Relaxed structures from a DFT study of TiCl4 adsorbed on bare Ti(0001)

They can include metastable forms and reference structures, such as a clean host or a free molecule. Learned potentials proposed many of the starting structures, and made any amorphous part.

A slab (Cl4Ti65, net moment 7.9 μB), relaxed in r2SCAN+rVV10 with the first 32 atoms held:
69
Lattice="11.7103 0 0 -5.8552 10.1414 0 0 0 28" pbc="T T F"
Ti 0 1.69 5
Ti 2.928 1.69 5
Ti 5.855 1.69 5
Ti 8.783 1.69 5
Ti -1.464 4.226 5
Ti 1.464 4.226 5
Ti 4.391 4.226 5
Ti 7.319 4.226 5
Ti -2.928 6.761 5
Ti 0 6.761 5
Ti 2.928 6.761 5
Ti 5.855 6.761 5
Ti -4.391 9.296 5
Ti -1.464 9.296 5
Ti 1.464 9.296 5
Ti 4.391 9.296 5
Ti 1.464 0.845 7.313
Ti 4.391 0.845 7.313
Ti 7.319 0.845 7.313
Ti 10.246 0.845 7.313
Ti 0 3.381 7.313
Ti 2.928 3.381 7.313
Ti 5.855 3.381 7.313
Ti 8.783 3.381 7.313
Ti -1.464 5.916 7.313
Ti 1.464 5.916 7.313
Ti 4.391 5.916 7.313
Ti 7.319 5.916 7.313
Ti -2.928 8.451 7.313
Ti 0 8.451 7.313
Ti 2.928 8.451 7.313
Ti 5.855 8.451 7.313
Ti 1.504 9.313 9.646
Ti 7.316 4.206 9.715
Ti -0.003 6.691 9.7
Ti 5.836 6.756 9.735
Ti -4.369 9.268 9.727
Ti -1.515 9.341 9.726
Ti 5.881 1.643 9.764
Ti -0.045 1.694 9.768
Ti 2.952 1.709 9.763
Ti 8.768 1.654 9.843
Ti 1.482 4.216 9.777
Ti 4.399 4.241 9.788
Ti -1.481 4.263 9.769
Ti -2.849 6.789 9.836
Ti 2.918 6.769 9.754
Ti 4.42 9.317 9.788
Ti -0.036 8.436 11.773
Ti 1.452 0.85 11.903
Ti 5.877 3.347 11.933
Ti 8.773 3.417 11.932
Ti 7.29 5.883 11.894
Ti 5.905 8.44 11.913
Ti 4.402 0.866 11.997
Ti -0.009 3.396 11.951
Ti 2.932 3.37 11.964
Ti 1.456 5.974 11.996
Ti 4.38 5.956 12.01
Ti -2.968 8.513 12.017
Ti 2.883 8.465 11.956
Ti 7.232 0.732 12.052
Ti 10.271 0.848 12.058
Ti -1.393 5.907 12.082
Cl -1.49 7.686 13.832
Cl 8.779 0.012 13.903
Cl 2.864 6.779 13.948
Ti 0.974 8.443 14.135
Cl 0.5 9.112 16.263

A slab (Cl4Ti65, net moment 3.7 μB), relaxed in r2SCAN+rVV10 with the first 32 atoms held:
69
Lattice="11.7103 0 0 -5.8552 10.1414 0 0 0 28" pbc="T T F"
Ti 0 1.69 5
Ti 2.928 1.69 5
Ti 5.855 1.69 5
Ti 8.783 1.69 5
Ti -1.464 4.226 5
Ti 1.464 4.226 5
Ti 4.391 4.226 5
Ti 7.319 4.226 5
Ti -2.928 6.761 5
Ti 0 6.761 5
Ti 2.928 6.761 5
Ti 5.855 6.761 5
Ti -4.391 9.296 5
Ti -1.464 9.296 5
Ti 1.464 9.296 5
Ti 4.391 9.296 5
Ti 1.464 0.845 7.313
Ti 4.391 0.845 7.313
Ti 7.319 0.845 7.313
Ti 10.246 0.845 7.313
Ti 0 3.381 7.313
Ti 2.928 3.381 7.313
Ti 5.855 3.381 7.313
Ti 8.783 3.381 7.313
Ti -1.464 5.916 7.313
Ti 1.464 5.916 7.313
Ti 4.391 5.916 7.313
Ti 7.319 5.916 7.313
Ti -2.928 8.451 7.313
Ti 0 8.451 7.313
Ti 2.928 8.451 7.313
Ti 5.855 8.451 7.313
Ti 5.866 6.588 9.609
Ti -4.236 9.374 9.608
Ti 4.25 9.378 9.649
Ti 5.862 1.687 9.731
Ti -1.458 4.225 9.706
Ti 1.472 4.22 9.722
Ti 0.002 6.755 9.706
Ti -0.004 1.556 9.822
Ti 2.873 1.728 9.783
Ti 8.843 1.706 9.819
Ti 7.37 4.245 9.757
Ti 4.331 4.256 9.784
Ti -3.008 6.808 9.815
Ti 3.042 6.833 9.82
Ti -1.454 9.243 9.758
Ti 1.48 9.234 9.82
Ti 5.854 8.453 11.415
Ti 4.37 0.832 11.902
Ti -0.005 3.365 11.88
Ti 5.855 3.407 11.901
Ti 8.812 3.443 11.925
Ti -1.448 5.905 11.895
Ti 1.476 5.927 11.877
Ti -0.04 8.391 11.925
Ti 7.268 0.873 11.971
Ti 2.892 3.402 11.967
Ti 1.434 0.725 12.11
Ti 4.479 6.003 12.113
Ti 7.247 5.994 12.081
Ti -3.034 8.474 12.082
Ti 10.303 0.783 12.199
Ti 3.013 8.433 12.202
Ti 5.953 8.401 13.728
Cl 8.54 0.141 13.904
Cl -3.687 7.197 14.209
Cl 0.151 0.647 14.297
Cl 3.916 7.157 14.301

A slab (Cl4Ti65, net moment 8 μB), relaxed in rev-vdW-DF2 with the first 32 atoms held:
69
Lattice="11.6682 0 0 -5.8341 10.1049 0 0 0 27.8992" pbc="T T F"
Ti 0 1.684 4.982
Ti 2.917 1.684 4.982
Ti 5.834 1.684 4.982
Ti 8.751 1.684 4.982
Ti -1.459 4.211 4.982
Ti 1.459 4.211 4.982
Ti 4.375 4.211 4.982
Ti 7.293 4.211 4.982
Ti -2.917 6.737 4.982
Ti 0 6.737 4.982
Ti 2.917 6.737 4.982
Ti 5.834 6.737 4.982
Ti -4.375 9.262 4.982
Ti -1.459 9.262 4.982
Ti 1.459 9.262 4.982
Ti 4.375 9.262 4.982
Ti 1.459 0.842 7.287
Ti 4.375 0.842 7.287
Ti 7.293 0.842 7.287
Ti 10.209 0.842 7.287
Ti 0 3.369 7.287
Ti 2.918 3.369 7.287
Ti 5.834 3.369 7.287
Ti 8.751 3.369 7.287
Ti -1.459 5.895 7.287
Ti 1.459 5.895 7.287
Ti 4.375 5.895 7.287
Ti 7.293 5.895 7.287
Ti -2.917 8.421 7.287
Ti 0 8.421 7.287
Ti 2.918 8.421 7.287
Ti 5.834 8.421 7.287
Ti 8.748 1.506 9.537
Ti -1.307 4.302 9.539
Ti 7.154 4.29 9.577
Ti -1.44 9.255 9.634
Ti 2.879 1.69 9.661
Ti 4.397 4.144 9.727
Ti 1.49 4.187 9.656
Ti -0.069 6.782 9.687
Ti 2.888 6.755 9.664
Ti 5.904 6.751 9.728
Ti 4.408 9.246 9.656
Ti -4.399 9.296 9.66
Ti 1.387 9.29 9.685
Ti -0.089 1.736 9.767
Ti 5.931 1.756 9.76
Ti -2.932 6.615 9.76
Ti 8.777 3.352 11.343
Ti 4.359 0.842 11.784
Ti 2.898 3.362 11.826
Ti 1.41 5.891 11.815
Ti 4.305 5.937 11.846
Ti -2.923 8.434 11.78
Ti -0.02 8.431 11.837
Ti 5.834 8.443 11.823
Ti 2.9 8.466 11.82
Ti 1.455 0.846 11.88
Ti 10.135 0.849 11.94
Ti -0.043 3.433 11.94
Ti 7.391 0.883 12.028
Ti -1.451 5.788 12.04
Ti 5.928 3.34 12.092
Ti 7.367 5.825 12.097
Ti 8.947 3.245 13.674
Cl 5.573 5.199 13.78
Cl -0.611 2.041 13.987
Cl 6.828 2.097 14.164
Cl -2.781 5.651 14.176

A slab (Cl4Ti65, net moment 1.8 μB), relaxed in vdW-DF2 with the first 32 atoms held:
69
Lattice="11.8977 0 0 -5.9488 10.3037 0 0 0 28.448" pbc="T T F"
Ti 0 1.717 5.08
Ti 2.975 1.717 5.08
Ti 5.949 1.717 5.08
Ti 8.924 1.717 5.08
Ti -1.487 4.294 5.08
Ti 1.487 4.294 5.08
Ti 4.461 4.294 5.08
Ti 7.436 4.294 5.08
Ti -2.975 6.869 5.08
Ti 0 6.869 5.08
Ti 2.975 6.869 5.08
Ti 5.949 6.869 5.08
Ti -4.461 9.445 5.08
Ti -1.487 9.445 5.08
Ti 1.487 9.445 5.08
Ti 4.461 9.445 5.08
Ti 1.487 0.859 7.43
Ti 4.461 0.859 7.43
Ti 7.436 0.859 7.43
Ti 10.41 0.859 7.43
Ti 0 3.435 7.43
Ti 2.975 3.435 7.43
Ti 5.949 3.435 7.43
Ti 8.924 3.435 7.43
Ti -1.487 6.011 7.43
Ti 1.487 6.011 7.43
Ti 4.461 6.011 7.43
Ti 7.436 6.011 7.43
Ti -2.975 8.586 7.43
Ti 0 8.586 7.43
Ti 2.975 8.586 7.43
Ti 5.949 8.586 7.43
Ti 8.934 1.528 9.729
Ti 2.97 1.728 9.829
Ti 1.491 4.253 9.834
Ti -1.346 4.371 9.786
Ti 7.28 4.377 9.76
Ti -1.457 9.446 9.824
Ti -4.462 9.457 9.824
Ti 4.468 4.254 9.913
Ti -2.986 6.731 9.931
Ti -0.078 6.902 9.866
Ti 2.972 6.886 9.858
Ti 6.021 6.886 9.948
Ti 1.418 9.446 9.868
Ti 4.512 9.454 9.855
Ti -0.085 1.767 9.966
Ti 6.051 1.793 9.962
Ti 8.871 3.396 11.609
Ti 4.443 0.852 12.019
Ti 2.946 3.432 12.037
Ti 1.455 6.005 12.018
Ti -2.952 8.574 11.993
Ti 2.99 8.646 12.043
Ti 1.533 0.842 12.054
Ti 4.403 6.059 12.11
Ti -0.013 8.572 12.067
Ti 5.978 8.648 12.054
Ti 7.551 0.886 12.225
Ti 10.347 0.896 12.21
Ti 0.03 3.496 12.216
Ti 6.025 3.419 12.312
Ti 7.57 5.921 12.32
Ti -1.427 5.981 12.318
Ti 8.896 3.199 14.02
Cl 5.75 5.367 14.091
Cl -0.716 2.267 14.382
Cl 6.791 2.022 14.485
Cl -2.613 5.629 14.55

A slab (Cl4Ti65, net moment 11.3 μB), relaxed in rev-vdW-DF2 with the first 32 atoms held:
69
Lattice="11.6682 0 0 -5.8341 10.1049 0 0 0 27.8992" pbc="T T F"
Ti 0 1.684 4.982
Ti 2.917 1.684 4.982
Ti 5.834 1.684 4.982
Ti 8.751 1.684 4.982
Ti -1.459 4.211 4.982
Ti 1.459 4.211 4.982
Ti 4.375 4.211 4.982
Ti 7.293 4.211 4.982
Ti -2.917 6.737 4.982
Ti 0 6.737 4.982
Ti 2.917 6.737 4.982
Ti 5.834 6.737 4.982
Ti -4.375 9.262 4.982
Ti -1.459 9.262 4.982
Ti 1.459 9.262 4.982
Ti 4.375 9.262 4.982
Ti 1.459 0.842 7.287
Ti 4.375 0.842 7.287
Ti 7.293 0.842 7.287
Ti 10.209 0.842 7.287
Ti 0 3.369 7.287
Ti 2.918 3.369 7.287
Ti 5.834 3.369 7.287
Ti 8.751 3.369 7.287
Ti -1.459 5.895 7.287
Ti 1.459 5.895 7.287
Ti 4.375 5.895 7.287
Ti 7.293 5.895 7.287
Ti -2.917 8.421 7.287
Ti 0 8.421 7.287
Ti 2.918 8.421 7.287
Ti 5.834 8.421 7.287
Ti 5.831 6.561 9.541
Ti -4.225 9.354 9.54
Ti 1.476 4.2 9.636
Ti 4.236 9.344 9.576
Ti 2.854 1.735 9.684
Ti 5.81 1.698 9.665
Ti 8.814 1.699 9.727
Ti -1.48 4.238 9.659
Ti 4.3 4.241 9.684
Ti 7.327 4.2 9.656
Ti -0.035 6.742 9.659
Ti -1.432 9.238 9.656
Ti 1.478 9.201 9.727
Ti -0.016 1.564 9.763
Ti -3.005 6.788 9.77
Ti 3.013 6.811 9.763
Ti 5.852 8.411 11.345
Ti 4.326 0.835 11.813
Ti -0.006 3.384 11.786
Ti 2.898 3.38 11.84
Ti 5.816 3.414 11.813
Ti 8.747 3.392 11.823
Ti 1.442 5.892 11.785
Ti -0.022 8.411 11.823
Ti 7.222 0.883 11.853
Ti -1.457 5.894 11.874
Ti 7.218 5.902 11.945
Ti -2.961 8.482 11.945
Ti 1.473 0.739 12.027
Ti 4.471 5.934 12.03
Ti 10.276 0.777 12.093
Ti 3.008 8.395 12.094
Ti 6.018 8.319 13.675
Cl 8.493 0.148 13.784
Cl -3.549 7.101 13.995
Cl 0.141 0.619 14.165
Cl 3.916 7.148 14.168

A slab (Cl4Ti65, net moment 1.9 μB), relaxed in vdW-DF2 with the first 32 atoms held:
69
Lattice="11.8977 0 0 -5.9488 10.3037 0 0 0 28.448" pbc="T T F"
Ti 0 1.717 5.08
Ti 2.975 1.717 5.08
Ti 5.949 1.717 5.08
Ti 8.924 1.717 5.08
Ti -1.487 4.294 5.08
Ti 1.487 4.294 5.08
Ti 4.461 4.294 5.08
Ti 7.436 4.294 5.08
Ti -2.975 6.869 5.08
Ti 0 6.869 5.08
Ti 2.975 6.869 5.08
Ti 5.949 6.869 5.08
Ti -4.461 9.445 5.08
Ti -1.487 9.445 5.08
Ti 1.487 9.445 5.08
Ti 4.461 9.445 5.08
Ti 1.487 0.859 7.43
Ti 4.461 0.859 7.43
Ti 7.436 0.859 7.43
Ti 10.41 0.859 7.43
Ti 0 3.435 7.43
Ti 2.975 3.435 7.43
Ti 5.949 3.435 7.43
Ti 8.924 3.435 7.43
Ti -1.487 6.011 7.43
Ti 1.487 6.011 7.43
Ti 4.461 6.011 7.43
Ti 7.436 6.011 7.43
Ti -2.975 8.586 7.43
Ti 0 8.586 7.43
Ti 2.975 8.586 7.43
Ti 5.949 8.586 7.43
Ti -4.293 9.531 9.729
Ti -1.499 4.291 9.829
Ti 1.5 4.268 9.823
Ti 7.473 4.311 9.834
Ti 5.95 6.709 9.784
Ti -0.013 6.865 9.824
Ti 4.31 9.539 9.76
Ti 5.93 1.712 9.857
Ti 8.959 1.732 9.913
Ti 2.938 1.777 9.869
Ti 4.394 4.348 9.869
Ti 3.089 6.947 9.926
Ti -1.47 9.398 9.856
Ti 1.507 9.371 9.949
Ti -0.015 1.591 9.96
Ti -3.064 6.918 9.965
Ti 5.955 8.647 11.61
Ti 4.416 0.817 12.045
Ti -0.003 3.454 12.017
Ti 5.936 3.467 12.018
Ti 8.91 3.461 12.037
Ti 1.512 6.001 11.99
Ti 7.363 0.885 12.108
Ti 2.98 3.458 12.067
Ti -1.452 5.979 12.052
Ti -0.042 8.531 12.056
Ti 1.519 0.744 12.227
Ti 7.392 5.958 12.215
Ti -3.04 8.622 12.211
Ti 10.463 0.799 12.312
Ti 4.515 5.98 12.33
Ti 3.123 8.511 12.32
Ti 6.136 8.721 14.024
Cl 8.635 0.067 14.089
Cl -3.808 7.216 14.382
Cl 0.158 0.829 14.488
Cl 4.224 7.179 14.562
